Relaxed structures from a DFT study of the reaction Si-O + NH3 → Si-NH2 + H-O of one molecule with one Si-O bond in porous organosilicate glass (SiCOH) with two methyl groups to three Si (modelled as Si27C18O45H54)

They can include metastable forms, forms that only their symmetry keeps from distorting, and reference structures, such as a clean host or a free molecule. Many lattices were held, and may come from another functional. Learned potentials proposed many of the starting structures, and made any amorphous part.

A cell of the film with the gas or its products, at a minimum along the reaction's path (18 C, 57 H, 1 N, 45 O and 27 Si atoms), relaxed in r2SCAN+rVV10:
148
Lattice="12.8993 0.5674 -0.1927 0.5635 13.8189 0.6323 -0.2116 0.6282 13.1266" pbc="T T T"
H 7.884 2.82 0.015
Si 7.457 0.43 0.184
O 0.902 2.941 0.438
O 11.926 9.42 0.398
H 3.773 0.225 0.615
O 0.921 12.329 0.605
O 10.367 6.777 0.725
C 7.408 2.171 0.758
H 6.392 2.533 0.936
O 9.545 13.671 0.92
O 6.97 10.683 1.056
O 2.215 5.961 1.442
O 0.764 0.593 1.593
O 10.789 11.448 1.599
H 7.974 2.274 1.69
O 7.029 13.282 1.67
Si 0.544 2.172 1.805
H 4.273 11.74 1.889
O 11.909 3.071 2.05
Si 10.522 12.99 2.017
O 11.918 13.789 2.045
O 12.625 6.604 2.102
Si 0.62 12.951 2.077
Si 10.998 6.655 2.218
Si 6.696 11.779 2.221
H 1.259 8.713 2.514
Si 1.275 6.297 2.728
O 10.525 5.214 2.843
C 4.943 11.672 2.753
O 1.526 2.701 2.987
H 10.848 8.982 2.954
H 4.756 10.715 3.248
H 2.241 11.466 3.179
Si 11.275 3.873 3.32
C 1.519 8.016 3.318
C 10.422 8.031 3.288
H 9.332 8.124 3.261
H 0.582 10.883 3.356
C 1.21 11.78 3.362
O 7.713 11.465 3.455
H 4.691 12.474 3.454
O 9.847 13.052 3.483
H 2.559 8.195 3.608
H 7.285 2.867 3.704
O 1.672 5.221 3.887
O 10.226 2.936 4.108
H 5.665 2.32 4.178
Si 1.236 3.708 4.236
H 0.884 8.239 4.181
O 12.523 4.227 4.319
H 10.722 7.864 4.329
H 1.158 12.222 4.361
Si 8.69 12.349 4.41
C 6.676 2.526 4.545
H 12.622 1.13 4.659
H 11.901 13.812 4.831
O 7.788 13.534 5.067
H 10.042 10.474 5.204
H 6.607 3.355 5.258
Si 7.398 1.042 5.356
Si 10.412 1.915 5.377
O 2.045 3.228 5.526
C 12.259 14.47 5.628
O 8.986 1.217 5.666
C 9.479 11.284 5.678
H 3.862 0.752 6.195
H 2.866 13.964 6.239
H 8.732 10.837 6.341
H 10.172 11.865 6.294
C 2.804 0.632 6.45
H 12.509 13.862 6.503
H 12.275 5.514 6.646
O 10.783 2.781 6.699
O 6.66 0.775 6.78
Si 2.015 2.248 6.827
O 0.469 2.006 7.256
Si 12.02 3.286 7.621
C 12.143 5.119 7.658
H 3.304 13.78 7.946
O 2.768 3.064 8.013
H 7.748 3.518 8.058
H 11.235 5.563 8.079
Si 6.583 1.379 8.284
H 11.501 12.463 8.327
H 8.917 2.245 8.384
O 5.16 2.115 8.483
H 0.091 4.869 8.465
C 7.916 2.601 8.635
H 11.949 10.765 8.625
H 10.318 11.339 8.989
C 11.38 11.615 9.009
O 11.712 2.69 9.112
Si 3.807 2.663 9.192
H 7.899 2.867 9.698
H 4.56 4.946 9.654
H 9.823 13.617 9.84
H 11.143 14.614 9.816
O 7.236 13.907 9.918
O 3.146 1.437 10.03
C 4.162 4.121 10.252
H 9.574 6.158 10.331
N 10.679 13.866 10.336
Si 12.09 2.889 10.678
H 3.255 4.474 10.755
Si 11.883 12.035 10.754
O 0.073 3.693 11.016
H 4.905 3.874 11.02
H 7.206 9.28 11.042
O 13.171 13.037 10.956
H 8.592 7.393 11.131
O 12.638 10.553 11.103
H 10.378 14.245 11.233
H 9.874 3.743 11.286
C 9.239 6.53 11.305
H 3.653 7.594 11.314
O 0.125 1.107 11.374
Si 6.859 13.55 11.446
O 6.825 0.97 11.736
H 10.004 2.03 11.708
C 10.547 2.979 11.688
O 11.492 8.218 11.666
O 5.268 13.369 11.668
H 8.636 5.752 11.784
H 5.682 9.739 11.807
O 7.619 12.186 11.842
Si 3.922 14.26 11.928
C 6.729 9.49 12.004
O 2.673 13.22 11.981
O 1.356 5.7 12.149
O 10.846 12.063 12.059
Si 12.46 9.415 12.202
Si 1.075 13.368 12.201
Si 0.235 4.565 12.373
Si 10.666 7 12.361
C 3.661 7.338 12.378
H 4.326 6.48 12.518
O 11.699 5.757 12.56
H 6.759 8.581 12.611
H 10.755 3.236 12.732
C 3.476 1.45 12.831
H 4.343 2.116 12.785
O 0.994 8.249 12.824
Si 7.566 10.891 12.838
H 2.582 2.078 12.916
H 4.078 8.186 12.928
Si 1.974 6.965 12.985
O 9.094 10.493 13.228
Si 10.555 11.177 13.376

A cell of the film with the gas or its products, at a minimum along the reaction's path (18 C, 57 H, 1 N, 45 O and 27 Si atoms), relaxed in r2SCAN+rVV10:
148
Lattice="12.8993 0.5674 -0.1927 0.5635 13.8189 0.6323 -0.2116 0.6282 13.1266" pbc="T T T"
Si 7.72 0.555 0.397
H 8.526 2.86 0.394
O 10.489 6.837 0.522
O 0.731 2.767 0.586
H 4.219 1.116 0.838
C 7.856 2.273 1.031
O 1.011 12.421 1.044
H 6.884 2.773 1.06
O 7.656 11.003 1.21
H 4.624 11.666 1.213
O 9.707 13.585 1.15
O 2.297 5.832 1.391
O 11.178 11.42 1.381
O 7.181 13.523 1.886
H 8.272 2.289 2.045
O 12.709 6.656 1.959
Si 11.082 6.78 2.033
O 0.736 0.632 2.095
Si 0.451 2.213 2.068
Si 10.67 12.761 2.143
H 1.372 8.768 2.151
C 5.031 11.658 2.227
Si 6.84 11.963 2.248
O 11.819 3.117 2.303
Si 0.683 12.959 2.537
O 11.966 13.655 2.493
Si 1.353 6.364 2.609
O 10.521 5.411 2.724
H 11.002 9.163 2.655
H 4.802 10.693 2.689
H 4.516 12.437 2.801
C 1.629 8.133 3.005
C 10.544 8.236 3.011
H 9.456 8.353 2.962
O 1.444 2.925 3.135
H 6.138 1.512 3.288
H 2.672 8.32 3.278
Si 11.206 4.132 3.423
O 9.919 12.393 3.52
H 0.908 10.832 3.702
H 2.438 11.715 3.742
O 7.401 11.652 3.746
C 1.353 11.825 3.815
O 1.694 5.45 3.919
H 1.004 8.43 3.854
H 10.822 8.098 4.062
H 5.038 0.518 4.243
C 5.777 1.324 4.302
O 10.103 3.382 4.302
Si 1.163 3.985 4.343
O 12.446 4.615 4.368
Si 8.742 12.023 4.593
H 5.265 2.224 4.658
H 1.109 12.193 4.817
H 11.162 14.107 4.789
H 2.032 0.512 5.071
C 10.865 0.734 5.115
H 11.934 0.971 5.104
H 9.428 9.714 5.073
Si 7.156 0.848 5.423
O 8.296 2.002 5.483
Si 9.893 2.257 5.461
O 8.435 13.299 5.545
O 1.883 3.501 5.693
C 9.268 10.624 5.656
C 2.373 0.709 6.094
H 3.464 0.779 6.084
H 10.202 10.865 6.173
H 8.506 10.417 6.414
H 11.265 13.805 6.532
Si 1.633 2.263 6.74
O 6.624 0.643 6.947
O 0.03 2.072 6.924
O 10.339 2.881 6.9
H 11.918 5.58 6.93
H 2.658 13.676 7.355
Si 11.733 3.252 7.654
H 7.215 3.735 7.826
C 11.91 5.067 7.897
O 4.742 2.076 8.12
O 2.219 2.715 8.179
Si 6.27 1.517 8.277
H 12.846 5.292 8.419
H 8.437 2.663 8.539
H 11.085 5.472 8.491
C 7.386 2.949 8.569
H 11.71 12.232 8.664
H 0.582 11.645 8.785
O 11.738 2.46 9.078
Si 3.55 2.6 9.097
H 4.115 4.984 9.059
C 12.619 12.569 9.167
H 9.269 13.574 9.171
H 12.641 13.663 9.162
H 10.544 14.564 9.47
H 7.179 3.364 9.564
C 3.933 4.238 9.839
N 9.76 14.082 9.906
O 6.818 14.287 10.143
H 9.502 6.101 10.206
O 3.269 1.497 10.256
H 4.822 4.197 10.477
H 3.093 4.581 10.452
H 10.15 13.382 10.536
Si 12.02 2.559 10.672
O 12.926 10.268 10.778
Si 12.762 11.894 10.864
H 8.639 7.413 11.022
O 0.081 3.298 11.137
C 9.236 6.511 11.185
H 3.763 7.048 11.18
O -0.077 0.659 11.312
H 9.793 1.824 11.34
H 9.896 3.589 11.322
H 7.064 9.466 11.259
O 11.631 8.039 11.437
C 10.435 2.675 11.592
Si 3.558 0.852 11.716
H 8.606 5.78 11.701
Si 6.919 13.857 11.674
O 1.161 11.954 11.817
O 11.451 12.18 11.837
O 7.677 12.437 11.813
O 7.093 1.176 11.947
Si 12.646 9.188 11.953
O 1.359 5.366 12.185
Si 10.72 6.906 12.188
C 3.755 6.901 12.263
C 6.831 9.749 12.29
H 5.768 10.007 12.332
O 5.413 13.679 12.26
Si 0.174 4.289 12.412
O 11.65 5.591 12.427
H 4.382 6.034 12.492
O 1.139 7.978 12.62
H 10.593 2.682 12.677
H 4.675 2.794 12.708
H 4.209 7.78 12.731
Si 1.335 13.32 12.672
O 9.425 10.759 12.808
Si 7.851 11.176 12.828
O 2.887 13.709 12.755
Si 2.056 6.66 12.902
H 7.002 8.879 12.932
C 3.814 2.172 12.975
H 2.938 2.823 13.05
Si 10.927 11.271 13.093
O 11.947 10.002 13.192

A cell of the film with the gas or its products, at a minimum along the reaction's path (18 C, 57 H, 1 N, 45 O and 27 Si atoms), relaxed in r2SCAN+rVV10:
148
Lattice="12.8993 0.5674 -0.1927 0.5635 13.8189 0.6323 -0.2116 0.6282 13.1266" pbc="T T T"
H 7.91 2.804 0.086
Si 7.506 0.421 0.383
O 10.1 6.739 0.541
O 0.669 3.063 0.585
H 3.95 0.709 0.73
C 7.445 2.193 0.867
O 0.981 12.293 0.904
H 6.427 2.555 1.031
O 7.045 10.754 1.106
O 1.892 6.072 1.251
O 9.535 13.635 1.344
O 0.653 0.685 1.702
O 10.822 11.343 1.7
H 8.016 2.355 1.787
O 6.966 13.335 1.808
Si 0.351 2.245 1.933
O 12.323 6.67 1.947
H 4.261 11.849 1.888
Si 10.695 6.674 2.053
O 11.7 3.07 2.161
H 0.852 8.838 2.253
Si 6.676 11.799 2.288
Si 10.557 12.835 2.292
Si 0.649 12.973 2.341
O 11.942 13.651 2.36
Si 0.968 6.423 2.543
O 10.251 5.243 2.716
H 10.434 9.027 2.717
C 4.908 11.658 2.751
O 1.295 2.808 3.133
H 8.971 8.096 3.059
C 10.065 8.061 3.075
C 1.161 8.171 3.066
H 4.676 10.661 3.137
Si 11.033 3.98 3.337
H 2.198 8.4 3.328
H 4.672 12.389 3.531
O 7.641 11.445 3.553
H 2.463 11.846 3.569
O 1.41 5.41 3.746
H 0.929 10.981 3.704
C 1.387 11.976 3.694
H 7.116 2.843 3.764
O 9.952 12.726 3.791
H 0.535 8.388 3.939
H 5.533 2.121 4.097
H 10.382 7.935 4.116
O 10.005 3.082 4.192
Si 0.973 3.945 4.261
O 12.254 4.48 4.307
C 6.478 2.438 4.553
Si 8.618 12.22 4.594
H 12.474 1.311 4.727
H 1.202 12.441 4.666
H 11.769 13.96 4.93
C 11.555 0.825 5.075
H 2.21 0.582 5.219
H 6.255 3.253 5.25
O 7.803 13.51 5.156
Si 7.293 1.038 5.427
Si 10.253 2.07 5.459
O 1.748 3.612 5.624
H 9.618 10.206 5.565
O 8.849 1.347 5.775
H 3.742 1.189 5.874
C 9.136 11.106 5.959
C 2.701 0.959 6.123
H 8.287 10.803 6.578
H 9.859 11.623 6.599
H 12.381 14.061 6.598
O 6.556 0.757 6.849
Si 1.847 2.452 6.774
O 10.651 2.965 6.752
H 12.193 5.607 6.996
O 0.341 2.068 7.249
H 3.277 13.976 7.501
Si 11.907 3.295 7.723
H 7.78 3.493 7.897
O 2.629 3.113 8.03
C 12.089 5.109 7.965
H 0.824 10.541 8.076
Si 6.471 1.437 8.323
O 5.017 2.139 8.461
H 11.215 5.533 8.47
H 8.79 2.234 8.611
C 7.792 2.683 8.633
H 1.665 12.012 8.594
H 0.074 4.768 8.761
C 1.295 11.037 8.931
O 11.614 2.508 9.123
H 10.945 12.455 9.086
Si 3.697 2.733 9.191
H 2.159 10.438 9.236
H 4.436 5.048 9.495
H 7.645 3.124 9.626
H 11.784 13.793 9.594
N 11.618 12.802 9.764
O 7.153 14.046 10.031
O 3.049 1.573 10.138
Si 13 11.814 10.124
C 4.095 4.246 10.158
H 9.365 6.04 10.165
O 12.396 10.359 10.552
Si 11.903 2.594 10.72
H 3.21 4.603 10.695
H 4.887 4.06 10.891
H 8.341 7.271 10.918
O 12.821 3.929 10.982
C 9.013 6.435 11.124
H 3.477 7.373 11.121
H 7.114 9.196 11.184
O -0.157 0.709 11.318
H 9.708 3.489 11.352
H 10.899 12.701 11.375
Si 3.382 0.732 11.494
H 9.763 1.716 11.491
O 11.196 8.217 11.507
H 8.431 5.651 11.62
O 0.833 11.939 11.588
Si 6.863 13.643 11.559
C 10.326 2.641 11.662
O 7.425 12.153 11.778
O 7.027 0.899 11.908
Si 12.24 9.406 11.853
O 5.279 13.658 11.877
O 1.114 5.586 12.024
H 5.65 9.6 12.083
Si 10.418 6.954 12.186
C 3.428 7.236 12.205
C 6.726 9.43 12.179
O 10.698 12.694 12.347
Si 0.005 4.457 12.363
O 11.459 5.713 12.367
O 0.775 8.205 12.422
O 2.765 13.48 12.407
H 4.093 6.409 12.472
Si 1.177 13.227 12.496
H 10.497 2.722 12.742
H 3.81 8.144 12.681
H 4.414 2.559 12.772
Si 1.713 6.92 12.766
H 6.884 8.562 12.825
Si 7.544 10.93 12.844
C 3.569 1.88 12.922
H 2.667 2.492 13.039
O 11.702 10.289 13.105
O 9.123 10.64 13.093
Si 10.536 11.411 13.298

A cell of the film after the reaction (18 C, 57 H, 1 N, 45 O and 27 Si atoms), relaxed in r2SCAN+rVV10:
148
Lattice="12.8993 0.5674 -0.1927 0.5635 13.8189 0.6323 -0.2116 0.6282 13.1266" pbc="T T T"
H 7.907 2.815 0.017
Si 7.521 0.439 0.385
O 10.095 6.735 0.542
O 0.658 3.061 0.587
H 3.958 0.719 0.738
C 7.472 2.222 0.828
O 0.99 12.29 0.915
H 6.457 2.584 1.016
O 7.053 10.809 1.09
O 1.892 6.069 1.254
O 9.545 13.647 1.358
O 0.655 0.684 1.708
H 8.071 2.409 1.724
O 10.811 11.341 1.706
O 6.978 13.378 1.835
Si 0.348 2.245 1.937
O 12.321 6.664 1.944
H 4.269 11.888 1.864
Si 10.693 6.669 2.053
O 11.697 3.063 2.17
H 0.841 8.837 2.252
Si 6.68 11.834 2.286
Si 10.56 12.833 2.302
Si 0.656 12.97 2.352
O 11.949 13.641 2.372
Si 0.965 6.421 2.544
O 10.25 5.238 2.717
H 10.433 9.022 2.719
C 4.908 11.689 2.731
O 1.295 2.812 3.133
H 8.97 8.089 3.06
C 10.064 8.055 3.076
C 1.152 8.171 3.064
H 4.674 10.687 3.104
Si 11.031 3.977 3.344
H 2.189 8.403 3.327
O 7.637 11.45 3.547
H 4.662 12.412 3.516
H 2.471 11.848 3.582
H 7.132 2.76 3.704
H 0.938 10.981 3.716
C 1.394 11.977 3.706
O 1.406 5.413 3.75
O 9.955 12.72 3.801
H 0.526 8.385 3.937
H 5.543 2.07 4.069
H 10.381 7.928 4.117
O 10.002 3.084 4.202
Si 0.972 3.946 4.264
O 12.253 4.479 4.311
C 6.493 2.391 4.509
Si 8.629 12.19 4.601
H 12.471 1.316 4.718
H 1.209 12.441 4.679
H 11.768 13.962 4.927
C 11.557 0.827 5.07
H 2.221 0.584 5.228
H 6.285 3.233 5.178
O 7.817 13.46 5.208
Si 7.297 1.017 5.433
Si 10.252 2.066 5.464
H 9.639 10.144 5.487
O 1.749 3.612 5.625
O 8.851 1.337 5.782
H 3.75 1.201 5.882
C 9.157 11.026 5.919
C 2.71 0.965 6.131
H 8.306 10.695 6.52
H 9.878 11.514 6.584
H 12.39 14.063 6.59
Si 1.845 2.453 6.777
O 10.647 2.956 6.762
O 6.542 0.778 6.851
H 12.182 5.599 7.006
O 0.337 2.062 7.239
H 3.29 13.983 7.51
Si 11.908 3.284 7.727
H 7.779 3.512 7.885
O 2.609 3.115 8.044
C 12.088 5.098 7.975
H 0.825 10.541 8.083
Si 6.461 1.462 8.323
O 5.007 2.165 8.462
H 11.217 5.518 8.488
H 8.78 2.252 8.609
C 7.785 2.707 8.627
H 1.688 11.994 8.613
H 0.077 4.758 8.765
C 1.297 11.026 8.943
O 11.624 2.493 9.126
H 10.957 12.469 9.086
Si 3.684 2.742 9.2
H 2.146 10.409 9.254
H 4.407 5.061 9.506
H 7.638 3.155 9.617
H 11.795 13.802 9.606
N 11.624 12.81 9.772
O 7.145 14.074 10.034
O 3.053 1.573 10.146
Si 13.001 11.816 10.134
C 4.071 4.257 10.169
H 9.354 6.05 10.163
O 12.388 10.364 10.562
Si 11.908 2.588 10.724
H 3.185 4.607 10.708
H 4.865 4.075 10.901
H 8.333 7.28 10.921
O 12.82 3.929 10.983
C 9.003 6.442 11.123
H 3.462 7.382 11.118
H 7.077 9.179 11.217
O -0.148 0.708 11.329
H 9.715 3.489 11.344
H 10.903 12.704 11.383
Si 3.388 0.733 11.504
H 9.763 1.715 11.488
O 11.189 8.218 11.508
H 8.42 5.657 11.616
O 0.837 11.939 11.597
Si 6.867 13.649 11.557
C 10.328 2.639 11.66
O 7.428 12.153 11.747
Si 12.231 9.407 11.859
O 5.286 13.66 11.889
O 1.106 5.587 12.027
H 5.624 9.632 12.115
Si 10.411 6.954 12.185
C 3.418 7.241 12.202
C 6.698 9.446 12.208
Si -0.002 4.456 12.364
O 11.45 5.711 12.362
O 0.765 8.206 12.432
O 10.705 12.698 12.355
O 2.772 13.481 12.421
H 4.085 6.416 12.464
Si 1.184 13.224 12.507
O 7.606 14.706 12.546
H 10.494 2.722 12.741
H 3.799 8.148 12.679
H 4.423 2.564 12.776
Si 1.706 6.921 12.769
Si 7.54 10.949 12.835
C 3.577 1.886 12.928
H 6.847 8.592 12.876
H 2.676 2.5 13.042
O 11.692 10.284 13.114
O 9.116 10.647 13.085
Si 10.53 11.412 13.303

A cell of the film after the gas was taken out (18 C, 54 H, 45 O and 27 Si atoms), relaxed in r2SCAN+rVV10:
144
Lattice="12.8993 0.5674 -0.1927 0.5635 13.8189 0.6323 -0.2116 0.6282 13.1266" pbc="T T T"
H 8.19 2.707 0.068
O 0.853 2.929 0.49
H 3.885 0.435 0.643
O 10.167 6.679 0.595
C 7.654 2.099 0.803
O 1.123 12.306 0.836
H 6.651 2.512 0.934
Si 8.19 14.164 0.895
O 7.024 10.697 1.055
O 9.655 13.481 1.107
O 1.962 6.102 1.26
O 0.83 0.629 1.747
O 11.041 11.331 1.702
O 7.102 13.283 1.73
H 8.188 2.193 1.755
Si 0.528 2.202 1.887
H 4.346 11.811 1.946
O 12.409 6.657 1.995
O 11.876 3.051 2.097
Si 10.783 6.617 2.101
Si 6.771 11.768 2.248
Si 10.682 12.848 2.178
O 12.039 13.713 2.213
H 0.944 8.84 2.322
Si 0.755 12.953 2.281
Si 1.055 6.421 2.572
O 10.379 5.167 2.746
H 10.497 8.951 2.816
C 5.024 11.679 2.796
O 1.473 2.818 3.058
H 9.029 8.01 3.105
C 10.122 7.976 3.143
C 1.25 8.159 3.124
H 4.811 10.706 3.25
Si 11.195 3.899 3.311
H 2.288 8.38 3.391
O 7.802 11.4 3.458
H 2.432 11.595 3.455
H 4.808 12.455 3.537
H 0.804 10.938 3.65
C 1.386 11.865 3.618
H 7.276 2.787 3.71
O 10.03 12.827 3.655
O 1.524 5.396 3.752
H 0.625 8.363 3.999
H 5.673 2.135 4.094
O 10.183 2.954 4.132
Si 1.13 3.905 4.226
H 10.418 7.827 4.187
O 12.415 4.388 4.287
C 6.646 2.407 4.518
Si 8.757 12.215 4.493
H 1.303 12.348 4.595
H 12.617 1.183 4.657
H 11.914 13.817 4.9
H 2.4 0.554 5.109
O 7.885 13.452 5.086
H 6.482 3.23 5.223
Si 7.424 0.973 5.369
Si 10.408 1.943 5.404
H 9.945 10.274 5.397
O 1.93 3.553 5.569
O 8.994 1.229 5.701
C 12.272 14.516 5.659
H 3.917 1.099 5.849
C 9.383 11.113 5.819
C 2.861 0.888 6.045
H 8.561 10.709 6.418
H 10.049 11.666 6.49
H 12.551 13.954 6.556
Si 2.011 2.378 6.707
O 10.797 2.837 6.7
O 6.682 0.691 6.787
H 12.29 5.523 6.832
O 0.497 2.002 7.154
H 3.38 13.881 7.396
Si 12.065 3.225 7.634
C 12.219 5.05 7.816
H 8.026 3.334 7.906
O 2.784 3.021 7.979
Si 6.615 1.341 8.274
H 11.35 5.472 8.332
O 5.204 2.125 8.419
H 11.918 12.426 8.506
H 8.972 2.012 8.59
C 7.997 2.506 8.623
H 0.211 4.741 8.587
O 11.812 2.49 9.067
Si 3.845 2.633 9.143
H 10.291 12.396 9.218
C 11.321 12.733 9.37
H 11.325 13.828 9.409
H 7.863 2.928 9.626
H 4.503 4.952 9.559
O 3.229 1.407 10.023
O 7.215 13.914 9.953
C 4.171 4.116 10.183
H 9.506 5.847 10.258
Si 12.045 2.658 10.658
H 3.266 4.43 10.715
O 12.252 10.408 10.77
H 4.953 3.92 10.924
Si 12.023 12.026 10.908
H 8.448 7.08 10.958
O -0.026 3.485 11.075
H 9.781 3.437 11.216
C 9.128 6.26 11.199
H 3.604 7.352 11.153
H 7.406 9.147 11.169
O 0.079 0.897 11.409
H 9.929 1.68 11.391
O 11.287 8.073 11.542
O 0.557 12.13 11.473
Si 6.954 13.539 11.492
C 10.441 2.635 11.558
H 8.548 5.482 11.706
O 7.627 12.105 11.782
O 5.375 13.445 11.818
Si 12.279 9.286 11.94
H 5.844 9.527 11.903
O 1.218 5.587 12.046
Si 4.028 14.339 12
C 6.906 9.374 12.116
C 3.544 7.221 12.237
O 11.005 12.249 12.181
O 2.818 13.265 12.157
Si 10.507 6.835 12.266
Si 0.126 4.442 12.366
O 0.879 8.188 12.366
Si 1.226 13.263 12.406
O 7.619 14.692 12.434
O 11.584 5.643 12.529
H 4.192 6.384 12.515
H 10.586 2.745 12.64
H 3.933 8.125 12.713
C 3.574 1.625 12.837
H 4.44 2.29 12.758
Si 1.819 6.922 12.774
H 7.01 8.509 12.777
H 2.679 2.252 12.909
Si 7.638 10.882 12.856
O 11.745 9.997 13.316
O 9.19 10.611 13.255
Si 10.672 11.219 13.397

A cell of the film with the gas or its products, at a minimum along the reaction's path (18 C, 57 H, 1 N, 45 O and 27 Si atoms), relaxed in r2SCAN+rVV10:
148
Lattice="13.1147 -0.3886 -0.0922 -0.3884 13.3201 0.3641 -0.1153 0.3827 12.5071" pbc="T T T"
O 9.921 -0.213 -0.022
H 6.143 0.056 0.035
O 3.149 0.961 0.271
H 11.385 9.792 0.304
O 0.925 5.112 0.371
Si 10.868 12.189 0.441
H 11.454 3.021 0.455
Si 8.498 -0.049 0.742
Si 2.053 11.02 0.784
Si 2.325 5.647 1.011
H 9.756 10.063 0.952
O 1.706 9.56 1.347
H 3.48 3.537 1.447
O 8.514 1.362 1.549
H 6.132 3.363 1.551
Si 3.085 0.322 1.744
H 7.632 4.297 1.676
O 1.932 6.971 1.846
O 11.584 12.432 1.887
H 6.693 9.276 2.02
O 2.442 12.04 1.987
C 3.11 4.362 2.066
C 6.953 3.635 2.221
O 7.977 12.041 2.167
H 12.468 5.236 2.339
H 4.456 8.653 2.361
O 4.501 0.584 2.464
Si 2.043 8.443 2.483
O 1.91 1.036 2.601
H 3.959 4.772 2.621
Si 7.835 2.134 2.807
H 12.94 3.745 2.799
H 2.401 3.943 2.786
H 8.174 9.097 2.974
C 7.147 9.478 2.994
H 6.533 4.196 3.061
N 12.521 4.609 3.14
C 3.722 8.737 3.169
O 12.661 10.431 3.223
H 11.57 4.361 3.409
Si 7.191 11.275 3.368
Si 11.838 11.821 3.355
O 5.694 11.917 3.514
Si 5.578 0.083 3.561
O 6.817 1.111 3.569
O 0.872 8.55 3.604
H 3.822 9.738 3.604
H 6.594 8.919 3.753
O 8.989 2.538 3.872
H 3.98 7.995 3.931
Si 1.219 0.931 4.061
O 10.453 11.511 4.111
H 10.437 6.432 4.223
H 1.868 5.773 4.283
O 12.673 12.873 4.254
Si 0.158 9.766 4.384
O 0.699 2.379 4.567
O 7.945 11.527 4.788
O 4.921 0.078 5.03
O 9.854 0.286 5.006
O 2.292 0.366 5.117
Si 9.779 1.895 5.141
O 11.283 2.495 5.074
O 12.091 8.79 5.215
C 2.26 5.678 5.299
C 10.226 6.644 5.275
H 9.337 7.282 5.324
O 1.268 10.546 5.268
Si 9.425 11.993 5.277
H 2.853 4.76 5.358
H 2.917 6.526 5.509
Si 12.779 2.385 5.694
H 9.996 5.694 5.768
Si 11.672 7.462 6.06
O -0.161 6.872 6.232
Si 3.218 13.286 6.337
O 0.05 4.22 6.377
H 3.543 8.756 6.39
Si 0.845 5.624 6.462
H 12.692 0.112 6.676
H 7.897 1.992 6.701
C 8.932 2.352 6.712
Si 1.938 10.562 6.745
H 9.741 10.138 6.847
O 3.056 11.738 6.8
H 8.911 3.437 6.854
C 9.835 11.227 6.895
C 12.859 1.129 7.043
H 2.052 8.137 7.123
C 2.764 8.966 7.13
H 3.725 2.113 7.161
H 10.866 11.449 7.189
C 3.802 1.056 7.438
H 0.721 1.535 7.632
H 9.433 1.907 7.578
O 11.285 7.972 7.558
H 9.169 11.596 7.683
H 12.106 1.337 7.812
O 0.734 10.901 7.794
H 4.782 0.904 7.902
O 1.391 5.755 8
H 3.23 8.985 8.119
H 3.035 0.846 8.191
H 4.78 10.631 8.901
H 4.911 7.243 9.038
Si 11.687 7.865 9.127
O 12.554 6.508 9.338
Si 0.506 10.73 9.384
Si 0.872 6.155 9.473
H 2.955 3.33 9.588
H 4.583 5.603 9.608
O 12.594 9.137 9.572
H 4.61 12.151 9.783
C 4.767 6.631 9.935
H 9.511 8.655 9.914
C 4.726 11.069 9.902
H 9.6 6.889 9.953
O -0.125 12.098 9.98
O 1.956 7.151 10.142
C 10.162 7.807 10.149
O 1.933 10.445 10.079
H 4.251 2.258 10.164
O 0.699 4.8 10.337
H 5.679 10.885 10.406
C 3.434 2.913 10.479
H 5.7 6.644 10.507
O 1.489 0.828 10.685
Si 3.366 7.271 10.944
Si 3.337 10.385 10.891
H 3.866 3.741 11.053
H 10.395 7.847 11.217
H 7.105 1.127 11.313
H 11.241 2.921 11.266
O 3.614 8.838 11.301
Si 0.064 12.941 11.346
Si 2.23 2.012 11.53
H 11.04 4.629 11.714
H 9.94 10.606 11.719
O 11.755 13.111 11.774
C 11.59 3.709 11.941
Si 0.281 4.35 11.85
H 6.575 12.69 11.852
C 6.995 0.314 12.04
O 1.092 2.977 12.159
O 3.255 6.424 12.327
O 3.181 11.277 12.252
O 0.641 11.97 12.51
C 10.366 10.785 12.712
